Relaxed point defects in TbS2 (P21/c)

Each is one defect in a periodic cell, named by the atoms that it adds and removes. Nearby atoms may have rearranged, and its site needn't be the most stable one. Unless it was free, the lattice is the bulk crystal's, which may come from another functional.

S in place of one Tb atom (S33Tb15, charge +2, atomic moments summing to 0.7 μB), loosely relaxed in r2SCAN:
48
Lattice="0.0034 7.8381 -7.8629 -0.0034 7.8381 7.8629 7.9098 7.8381 0.0242" pbc="T T T"
S 2.927 10.831 -6.97
S 7.878 16.25 -6.908
S 2.958 8.221 -4.954
Tb 2.23 12.525 -4.965
S 4.999 12.689 -4.903
S 0.011 6.512 -4.766
S 0.034 10.405 -4.738
S 3.013 7.034 -3.231
S 7.886 17.057 -3.073
S 7.878 13.072 -3.043
S 2.932 10.916 -2.853
S 2.886 14.764 -2.899
Tb 5.699 14.865 -2.883
Tb 5.712 11.016 -2.8
Tb 2.141 12.834 -1.112
S 4.958 8.855 -0.982
Tb 2.161 9.04 -1.027
S 4.976 16.713 -0.973
Tb 2.108 4.966 -0.901
S 0.069 7.193 -0.897
S 4.937 12.864 -0.892
S 7.878 18.973 -0.901
S 7.857 11.079 -0.803
S 7.853 12.354 0.922
S 7.899 16.332 0.85
Tb 5.679 18.591 0.916
S 7.86 20.295 0.865
S 2.883 6.807 0.99
S 2.862 10.743 0.989
Tb 5.909 14.475 1.031
Tb 5.686 6.751 1.05
Tb 5.69 10.606 1.076
S 3.04 14.816 1.226
Tb 2.131 8.635 2.919
Tb 2.079 12.49 2.919
S 5.011 16.627 2.926
S 4.946 8.769 2.971
S 4.951 12.696 2.95
S 0.044 6.495 3.06
S 7.799 18.197 3.071
S 7.893 13.013 4.772
S 2.824 10.832 4.924
Tb 5.646 10.905 4.921
S 7.801 16.988 4.853
Tb 5.867 14.827 5.033
S 4.926 12.893 6.782
Tb 2.151 9.021 6.866
S 0.037 7.261 7.024

S in place of one Tb atom (S33Tb15, charge -2, atomic moments summing to 0.7 μB), loosely relaxed in r2SCAN:
48
Lattice="0.0034 7.8381 -7.8629 -0.0034 7.8381 7.8629 7.9098 7.8381 0.0242" pbc="T T T"
S 3.261 11.141 -7.244
S 7.739 16.197 -6.962
Tb 5.669 14.493 -6.784
S 2.464 9.782 -5.935
Tb 2.143 12.433 -4.923
S 4.955 12.613 -4.87
S 7.844 14.321 -4.736
S 7.798 18.247 -4.682
S 7.802 13.044 -3.035
S 7.797 17.005 -3.03
S 2.874 6.923 -2.943
Tb 5.707 10.891 -2.851
S 2.904 14.758 -2.862
Tb 5.722 14.842 -2.852
S 2.912 10.934 -2.77
Tb 2.082 5.153 -1.119
Tb 2.159 8.963 -1.098
S 4.95 8.867 -0.971
Tb 2.209 12.865 -0.982
S 5.055 12.76 -0.931
S 4.995 16.678 -0.884
S 0.073 3.203 -0.804
S 7.904 15.025 -0.82
Tb 2.183 16.735 -0.798
S 7.905 18.967 -0.837
S 0.013 4.491 0.913
S 7.903 16.274 0.914
S 7.882 20.287 0.927
S 2.871 6.803 1.02
S 2.897 10.696 1.037
S 2.909 14.534 0.976
Tb 5.735 10.577 1.083
Tb 5.692 14.535 1.072
Tb 5.946 18.407 1.113
Tb 2.191 12.709 2.932
Tb 2.169 8.657 2.96
S 4.946 8.721 2.989
S 4.984 12.683 2.982
S 5.07 16.613 2.957
S 0.028 6.457 3.082
S 0.049 10.433 3.105
S 7.846 13.084 4.848
S 7.864 16.975 4.846
S 2.878 10.8 4.938
Tb 5.682 10.907 5.009
Tb 5.656 14.832 4.973
S 4.955 12.802 6.883
S 7.814 15.041 6.99

S in place of one Tb atom (S33Tb15, charge -4, atomic moments summing to 0.7 μB), loosely relaxed in r2SCAN:
48
Lattice="0.0034 7.8381 -7.8629 -0.0034 7.8381 7.8629 7.9098 7.8381 0.0242" pbc="T T T"
S 3.269 11.242 -7.377
S 7.685 16.212 -6.94
S 2.259 9.265 -5.415
Tb 2.142 11.94 -5.075
S 4.915 12.624 -4.869
S 7.832 14.301 -4.747
S 7.682 18.2 -4.665
S 2.928 6.924 -2.962
S 7.805 13.032 -3.043
S 7.722 16.978 -2.991
Tb 5.737 10.908 -2.869
Tb 5.705 14.852 -2.851
S 2.923 14.863 -2.758
S 2.945 10.929 -2.702
Tb 2.209 5.125 -1.149
Tb 2.188 8.908 -1.09
S 4.982 8.888 -1.005
Tb 2.197 12.908 -1.045
S 5.068 12.762 -0.941
S 5.017 16.678 -0.859
S 0.07 3.185 -0.829
S 0.004 7.156 -0.848
S 7.893 18.983 -0.843
Tb 2.256 16.757 -0.327
S 2.892 6.859 0.933
S 0.01 8.454 0.858
S 7.906 12.294 0.909
S 7.866 20.307 0.892
Tb 5.649 6.654 1.028
S 2.894 10.685 1.035
S 2.961 14.429 0.985
Tb 5.717 10.58 1.07
Tb 5.753 14.545 1.067
Tb 5.863 18.45 1.085
Tb 2.197 12.684 2.938
S 5.065 16.62 2.887
S 0.139 6.432 3.032
Tb 2.175 8.615 2.99
S 4.926 8.694 2.967
S 0.036 10.43 3.04
S 5.017 12.695 2.955
S 0.017 5.259 4.782
S 7.87 17.002 4.793
S 2.897 10.829 4.896
Tb 5.778 14.877 4.898
Tb 5.675 10.963 5.014
S 5.094 12.989 6.715
S 7.864 15.128 6.976
